Relaxed structures: Fm-3m Au(111) on R-3m Ba3V2O8(0001)

4 cells of Au(111) on 1 of Ba3V2O8(0001), with [01-1] along [1-210]; the film is strained by −1.1% and −1.1% in the plane and +1.6% along its normal. The learned potential PET-MAD placed the film on the substrate, for up to three pairs of terminations. DFT then relaxed up to 6 Å on each side of the interface, with the rest of the substrate held and the rest of the film rigid, and the same atoms of each slab alone.

The interface (Au20Ba9O24V6), relaxed in r2SCAN+rVV10:
59
Lattice="5.7508 0 0 -2.8754 4.9803 0 0 0 46.08" pbc="T T F"
Ba -2.87 4.979 6.927
O 2.853 0.064 7.376
O 4.268 2.442 7.386
O 1.503 2.477 7.389
V 2.876 1.658 7.977
O 2.874 4.974 9.394
Ba 0.001 3.327 9.467
O 2.877 1.642 9.689
V 0 0 11.104
O 0 1.615 11.671
O -1.476 4.173 11.671
O 1.476 4.173 11.671
Ba 2.875 1.66 12.245
Ba 0 3.32 13.877
O 1.399 0.808 14.451
O 4.352 0.808 14.451
O 2.875 3.365 14.451
V 0 0 15.034
O 0 3.32 16.479
Ba 2.875 1.66 16.609
O 0 0 16.738
V 0 3.32 18.183
O -1.399 2.512 18.766
O 1.399 2.512 18.766
O 0 4.936 18.766
Ba 0 0 19.34
Ba 2.875 1.66 20.972
O 0 1.705 21.546
O -1.399 4.128 21.546
O 1.399 4.128 21.546
V 0 3.32 22.112
O 2.869 1.682 23.587
O -0.002 3.329 23.816
Ba 2.871 4.958 23.762
V 2.867 1.65 25.299
O 4.242 0.823 25.882
O 1.472 0.857 25.881
O 2.885 3.243 25.915
Ba -0.006 3.31 26.291
Au 1.282 0.567 29.245
Au 2.721 3.062 29.243
Au 4.159 0.566 29.262
Au -0.159 3.047 29.463
Au 2.668 1.42 31.697
Au -1.654 3.914 31.741
Au -0.205 1.399 31.756
Au 1.248 3.916 31.751
Au 1.19 2.269 34.12
Au 4.065 2.269 34.12
Au -0.248 4.759 34.12
Au 2.628 4.759 34.12
Au 1.194 0.607 36.532
Au 4.069 0.607 36.532
Au -0.244 3.097 36.532
Au 2.632 3.097 36.532
Au -0.244 1.439 39.006
Au 2.631 1.439 39.006
Au -1.682 3.929 39.006
Au 1.193 3.929 39.006

The strained slab of Fm-3m Au(111) alone (Au20), relaxed in r2SCAN+rVV10:
20
Lattice="5.7508 0 0 -2.8754 4.9803 0 0 0 23.04" pbc="T T F"
Au 1.284 0.534 6.726
Au 4.159 0.534 6.726
Au -0.154 3.025 6.726
Au 2.722 3.025 6.726
Au -0.181 1.385 9.143
Au 2.694 1.385 9.143
Au -1.619 3.875 9.143
Au 1.256 3.875 9.143
Au 1.239 2.231 11.521
Au 4.114 2.231 11.521
Au -0.199 4.721 11.521
Au 2.676 4.721 11.521
Au 1.243 0.569 13.934
Au 4.118 0.569 13.934
Au -0.195 3.059 13.934
Au 2.68 3.059 13.934
Au -0.195 1.4 16.408
Au 2.68 1.4 16.408
Au -1.633 3.891 16.408
Au 1.242 3.891 16.408
